Relaxed crystal structures

HfAl4GeSb (P4/nmm), relaxed in r2SCAN:
{"group": "P4/nmm", "origin": 2, "cell": {"a": 3.921, "c": 17.728}, "sites": [["Hf", "2c", 0.25, 0.25, 0.1273], ["Al", "2a", 0.75, 0.25, 0], ["Al", "2b", 0.75, 0.25, 0.5], ["Al", "4f", 0.75, 0.25, 0.2504], ["Ge", "2c", 0.25, 0.25, 0.8707], ["Sb", "2c", 0.25, 0.25, 0.6368]]}

HfAl4GeSb (Pmm2), relaxed in r2SCAN:
{"group": "Pmm2", "cell": {"a": 4.097, "b": 4.047, "c": 18.091}, "sites": [["Al", "1c", 0.5, 0, 0], ["Al", "1b", 0, 0.5, 0.0095], ["Hf", "1a", 0, 0, 0.1272], ["Al", "1d", 0.5, 0.5, 0.1133], ["Al", "1c", 0.5, 0, 0.2353], ["Al", "1b", 0, 0.5, 0.2337], ["Hf", "1a", 0, 0, 0.3434], ["Al", "1d", 0.5, 0.5, 0.3496], ["Ge", "1b", 0, 0.5, 0.4481], ["Ge", "1a", 0, 0, 0.5284], ["Al", "1c", 0.5, 0, 0.6032], ["Sb", "1d", 0.5, 0.5, 0.6949], ["Al", "1b", 0, 0.5, 0.7859], ["Sb", "1a", 0, 0, 0.8859]]}

HfAl4GeSb (Amm2), relaxed in r2SCAN:
{"group": "Amm2", "cell": {"a": 3.911, "b": 4.016, "c": 36.145}, "sites": [["Al", "2a", 0, 0, 0.003], ["Al", "2b", 0.5, 0.5, 1.0047], ["Al", "2b", 0.5, 0, 0.0587], ["Al", "2a", 0, 0.5, 0.0578], ["Hf", "2b", 0.5, 0.5, 0.1182], ["Ge", "2a", 0, 0, 0.1184], ["Al", "2b", 0.5, 0, 0.1808], ["Al", "2a", 0, 0.5, 0.1816], ["Hf", "2a", 0, 0, 0.2415], ["Ge", "2b", 0.5, 0.5, 0.255], ["Al", "2a", 0, 0.5, 0.3023], ["Sb", "2a", 0, 0, 0.3491], ["Al", "2b", 0.5, 0, 0.3966], ["Sb", "2b", 0.5, 0.5, 0.4454]]}

HfAl2Ge (I4/mmm), no spin, relaxed in r2SCAN:
{"group": "I4/mmm", "cell": {"a": 3.862, "c": 9.057}, "sites": [["Hf", "2a", 0, 0, 0], ["Ge", "2b", 0, 0, 0.5], ["Al", "4d", 0, 0.5, 0.25]]}

HfAl4GeSb (Pmm2), relaxed in r2SCAN:
{"group": "Pmm2", "cell": {"a": 4.083, "b": 4.077, "c": 17.858}, "sites": [["Al", "1c", 0.5, 0, 0], ["Al", "1b", 0, 0.5, 0.0075], ["Hf", "1a", 0, 0, 0.1207], ["Al", "1d", 0.5, 0.5, 0.121], ["Al", "1c", 0.5, 0, 0.2345], ["Al", "1b", 0, 0.5, 0.2344], ["Hf", "1a", 0, 0, 0.3456], ["Al", "1d", 0.5, 0.5, 0.3484], ["Sb", "1b", 0, 0.5, 0.4675], ["Al", "1d", 0.5, 0.5, 0.5633], ["Sb", "1c", 0.5, 0, 0.655], ["Al", "1a", 0, 0, 0.7478], ["Ge", "1b", 0, 0.5, 0.825], ["Ge", "1d", 0.5, 0.5, 0.907]]}

HfAl4GeSb (Amm2), relaxed in r2SCAN:
{"group": "Amm2", "cell": {"a": 4.068, "b": 4.07, "c": 196.055}, "sites": [["Al", "2b", 0.5, 0, -0.0009], ["Al", "2a", 0, 0.5, 0], ["Al", "2b", 0.5, 0, 0.0206], ["Al", "2a", 0, 0.5, 0.0206], ["Al", "2b", 0.5, 0, 0.042], ["Al", "2a", 0, 0.5, 0.042], ["Al", "2b", 0.5, 0, 0.0635], ["Al", "2a", 0, 0.5, 0.0635], ["Al", "2b", 0.5, 0, 0.0851], ["Al", "2a", 0, 0.5, 0.0851], ["Al", "2b", 0.5, 0, 0.1065], ["Al", "2a", 0, 0.5, 0.1065], ["Al", "2b", 0.5, 0, 0.1274], ["Al", "2a", 0, 0.5, 0.1274], ["Al", "2b", 0.5, 0, 0.1488], ["Al", "2a", 0, 0.5, 0.1488], ["Al", "2b", 0.5, 0, 0.1703], ["Al", "2a", 0, 0.5, 0.1703], ["Al", "2b", 0.5, 0, 0.1919], ["Al", "2a", 0, 0.5, 0.1918], ["Al", "2b", 0.5, 0, 0.2133], ["Al", "2a", 0, 0.5, 0.2133], ["Hf", "2a", 0, 0, 0.0102], ["Al", "2b", 0.5, 0.5, 0.0103], ["Hf", "2a", 0, 0, 0.0308], ["Al", "2b", 0.5, 0.5, 0.0314], ["Hf", "2b", 0.5, 0.5, 0.0533], ["Al", "2a", 0, 0, 0.0528], ["Hf", "2b", 0.5, 0.5, 0.0738], ["Al", "2a", 0, 0, 0.0743], ["Hf", "2a", 0, 0, 0.0963], ["Al", "2b", 0.5, 0.5, 0.0957], ["Hf", "2a", 0, 0, 0.1169], ["Al", "2b", 0.5, 0.5, 0.1169], ["Hf", "2a", 0, 0, 0.1375], ["Al", "2b", 0.5, 0.5, 0.1381], ["Hf", "2b", 0.5, 0.5, 0.1601], ["Al", "2a", 0, 0, 0.1596], ["Hf", "2b", 0.5, 0.5, 0.1806], ["Al", "2a", 0, 0, 0.1811], ["Hf", "2a", 0, 0, 0.2032], ["Al", "2b", 0.5, 0.5, 0.2025], ["Hf", "2a", 0, 0, 0.2235], ["Al", "2b", 0.5, 0.5, 0.2237], ["Sb", "2b", 0.5, 0, 0.2346], ["Al", "2b", 0.5, 0.5, 0.2434], ["Sb", "2a", 0, 0.5, 0.2517], ["Al", "2a", 0, 0, 0.2602], ["Sb", "2b", 0.5, 0, 0.2685], ["Al", "2b", 0.5, 0.5, 0.2769], ["Sb", "2a", 0, 0.5, 0.2853], ["Al", "2a", 0, 0, 0.2936], ["Sb", "2b", 0.5, 0, 0.302], ["Al", "2b", 0.5, 0.5, 0.3104], ["Sb", "2a", 0, 0.5, 0.3187], ["Al", "2a", 0, 0, 0.3271], ["Sb", "2b", 0.5, 0, 0.3355], ["Al", "2b", 0.5, 0.5, 0.3438], ["Sb", "2a", 0, 0.5, 0.3522], ["Al", "2a", 0, 0, 0.3606], ["Sb", "2b", 0.5, 0, 0.3689], ["Al", "2b", 0.5, 0.5, 0.3774], ["Sb", "2a", 0, 0.5, 0.3857], ["Al", "2a", 0, 0, 0.3942], ["Sb", "2b", 0.5, 0, 0.4025], ["Al", "2b", 0.5, 0.5, 0.4111], ["Ge", "2a", 0, 0.5, 0.4184], ["Ge", "2a", 0, 0, 0.4255], ["Ge", "2b", 0.5, 0, 0.4328], ["Ge", "2b", 0.5, 0.5, 0.4399], ["Ge", "2a", 0, 0.5, 0.4471], ["Ge", "2a", 0, 0, 0.4543], ["Ge", "2b", 0.5, 0, 0.4614], ["Ge", "2b", 0.5, 0.5, 0.4686], ["Ge", "2a", 0, 0.5, 0.4758], ["Ge", "2a", 0, 0, 0.483], ["Ge", "2b", 0.5, 0, 0.4907]]}

HfAl4GeSb (Pm), relaxed in r2SCAN:
{"group": "Pm", "cell": {"a": 5.525, "b": 4.387, "c": 12.704, "beta": 85.63}, "sites": [["Al", "1b", 0.25, 0.5, 0.005], ["Al", "1b", 0.7525, 0.5, 0.9965], ["Hf", "1a", -0.0242, 0, 0.1174], ["Al", "1a", 0.4984, 0, 0.0252], ["Al", "1b", 0.1882, 0.5, 0.2324], ["Al", "1b", 0.7116, 0.5, 0.2297], ["Hf", "1a", -0.0763, 0, 0.3502], ["Al", "1a", 0.4523, 0, 0.2433], ["Sb", "1b", 0.1229, 0.5, 0.4811], ["Al", "1a", 0.4241, 0, 0.453], ["Al", "1b", 0.8403, 0.5, 0.6628], ["Sb", "1a", 0.5731, 0, 0.6517], ["Ge", "1b", 0.0428, 0.5, 0.8302], ["Ge", "1a", 0.2983, 0, 0.8409]]}

HfAl4GeSb (Pm), no spin, relaxed in r2SCAN:
{"group": "Pm", "cell": {"a": 5.74, "b": 4.066, "c": 13.053, "beta": 91.2}, "sites": [["Al", "1b", 0.25, 0.5, 0.005], ["Al", "1b", 0.7672, 0.5, 0.9897], ["Hf", "1a", 0.5098, 0, 0.0991], ["Al", "1a", 0.0066, 0, 0.0964], ["Al", "1b", 0.2871, 0.5, 0.2172], ["Al", "1b", 0.7761, 0.5, 0.212], ["Hf", "1a", 0.0406, 0, 0.321], ["Al", "1a", 0.5426, 0, 0.3257], ["Sb", "1b", 0.0132, 0.5, 0.4881], ["Al", "1a", 0.3308, 0, 0.5044], ["Al", "1b", 0.8204, 0.5, 0.6691], ["Sb", "1a", 0.5394, 0, 0.6871], ["Ge", "1b", 0.0323, 0.5, 0.8347], ["Ge", "1a", 0.313, 0, 0.871]]}

HfAl4GeSb (Amm2), relaxed in r2SCAN:
{"group": "Amm2", "cell": {"a": 4.086, "b": 4.096, "c": 194.07}, "sites": [["Al", "2b", 0.5, 0, -0.0005], ["Al", "2a", 0, 0.5, 0.0005], ["Al", "2b", 0.5, 0, 0.0211], ["Al", "2a", 0, 0.5, 0.0211], ["Al", "2b", 0.5, 0, 0.0419], ["Al", "2a", 0, 0.5, 0.042], ["Al", "2b", 0.5, 0, 0.0628], ["Al", "2a", 0, 0.5, 0.0628], ["Al", "2b", 0.5, 0, 0.0844], ["Al", "2a", 0, 0.5, 0.0844], ["Al", "2b", 0.5, 0, 0.106], ["Al", "2a", 0, 0.5, 0.106], ["Al", "2b", 0.5, 0, 0.127], ["Al", "2a", 0, 0.5, 0.127], ["Al", "2b", 0.5, 0, 0.1486], ["Al", "2a", 0, 0.5, 0.1486], ["Al", "2b", 0.5, 0, 0.1702], ["Al", "2a", 0, 0.5, 0.1702], ["Al", "2b", 0.5, 0, 0.1911], ["Al", "2a", 0, 0.5, 0.1911], ["Al", "2b", 0.5, 0, 0.212], ["Al", "2a", 0, 0.5, 0.212], ["Hf", "2a", 0, 0, 0.0107], ["Al", "2b", 0.5, 0.5, 0.0108], ["Hf", "2a", 0, 0, 0.0316], ["Al", "2b", 0.5, 0.5, 0.0316], ["Hf", "2a", 0, 0, 0.0523], ["Al", "2b", 0.5, 0.5, 0.0524], ["Hf", "2a", 0, 0, 0.0731], ["Al", "2b", 0.5, 0.5, 0.0737], ["Hf", "2b", 0.5, 0.5, 0.0958], ["Al", "2a", 0, 0, 0.0952], ["Hf", "2b", 0.5, 0.5, 0.1165], ["Al", "2a", 0, 0, 0.1165], ["Hf", "2b", 0.5, 0.5, 0.1372], ["Al", "2a", 0, 0, 0.1378], ["Hf", "2a", 0, 0, 0.16], ["Al", "2b", 0.5, 0.5, 0.1594], ["Hf", "2a", 0, 0, 0.1807], ["Al", "2b", 0.5, 0.5, 0.1806], ["Hf", "2a", 0, 0, 0.2015], ["Al", "2b", 0.5, 0.5, 0.2015], ["Hf", "2a", 0, 0, 0.2222], ["Al", "2b", 0.5, 0.5, 0.2223], ["Sb", "2b", 0.5, 0, 0.2334], ["Al", "2b", 0.5, 0.5, 0.2422], ["Sb", "2a", 0, 0.5, 0.2507], ["Al", "2a", 0, 0, 0.2591], ["Sb", "2b", 0.5, 0, 0.2675], ["Al", "2b", 0.5, 0.5, 0.2759], ["Sb", "2a", 0, 0.5, 0.2844], ["Al", "2a", 0, 0, 0.2928], ["Sb", "2b", 0.5, 0, 0.3012], ["Al", "2b", 0.5, 0.5, 0.3096], ["Sb", "2a", 0, 0.5, 0.318], ["Al", "2a", 0, 0, 0.3265], ["Sb", "2b", 0.5, 0, 0.3349], ["Al", "2b", 0.5, 0.5, 0.3433], ["Sb", "2a", 0, 0.5, 0.3517], ["Al", "2a", 0, 0, 0.3601], ["Sb", "2b", 0.5, 0, 0.3686], ["Al", "2b", 0.5, 0.5, 0.377], ["Sb", "2a", 0, 0.5, 0.3854], ["Al", "2a", 0, 0, 0.3939], ["Sb", "2b", 0.5, 0, 0.4023], ["Al", "2b", 0.5, 0.5, 0.4109], ["Ge", "2a", 0, 0.5, 0.4183], ["Ge", "2a", 0, 0, 0.4254], ["Ge", "2b", 0.5, 0, 0.4327], ["Ge", "2b", 0.5, 0.5, 0.4399], ["Ge", "2a", 0, 0.5, 0.4472], ["Ge", "2a", 0, 0, 0.4544], ["Ge", "2b", 0.5, 0, 0.4616], ["Ge", "2b", 0.5, 0.5, 0.4688], ["Ge", "2a", 0, 0.5, 0.476], ["Ge", "2a", 0, 0, 0.4833], ["Ge", "2b", 0.5, 0, 0.491]]}

HfAl4GeSb (P4/nmm), relaxed in r2SCAN:
{"group": "P4/nmm", "origin": 2, "cell": {"a": 3.936, "c": 16.807}, "sites": [["Al", "2a", 0.75, 0.25, 0], ["Ge", "2c", 0.25, 0.25, 0.1202], ["Al", "2c", 0.25, 0.25, 0.8726], ["Al", "4f", 0.75, 0.25, 0.2519], ["Hf", "2c", 0.25, 0.25, 0.3791], ["Sb", "2c", 0.25, 0.25, 0.5645]]}

Al2Sb (I4/mmm), no spin, relaxed in r2SCAN:
{"group": "I4/mmm", "cell": {"a": 3.988, "c": 8.676}, "sites": [["Sb", "2a", 0, 0, 0], ["Al", "4d", 0, 0.5, 0.25]]}

HfAl4GeSb (P21/c), relaxed in r2SCAN:
{"group": "P2_1/c", "cell": {"a": 37.033, "b": 4.01, "c": 7.829, "beta": 95.39}, "sites": [["Hf", "4e", 0.0603, 0.25, 0.4018], ["Hf", "4e", 0.2402, 0.7499, 0.2315], ["Al", "4e", 0, 0.25, 0.125], ["Al", "4e", 0.0567, 0.75, 0.1502], ["Al", "4e", 0.1171, 0.25, 0.177], ["Al", "4e", 0.1826, 0.75, 0.956], ["Al", "4e", 0.2396, 0.25, 0.9813], ["Al", "4e", 0.2983, 0.2497, 0.2573], ["Al", "4e", 0.299, 0.7501, 1.0077], ["Al", "4e", 0.4764, 0.0058, 0.6529], ["Ge", "4e", 0.1145, 0.75, 0.4258], ["Ge", "4e", 0.1855, 0.2499, 0.2073], ["Sb", "4e", 0.3506, 0.2502, 0.0306], ["Sb", "4e", 0.447, 0.5058, 0.8182]]}
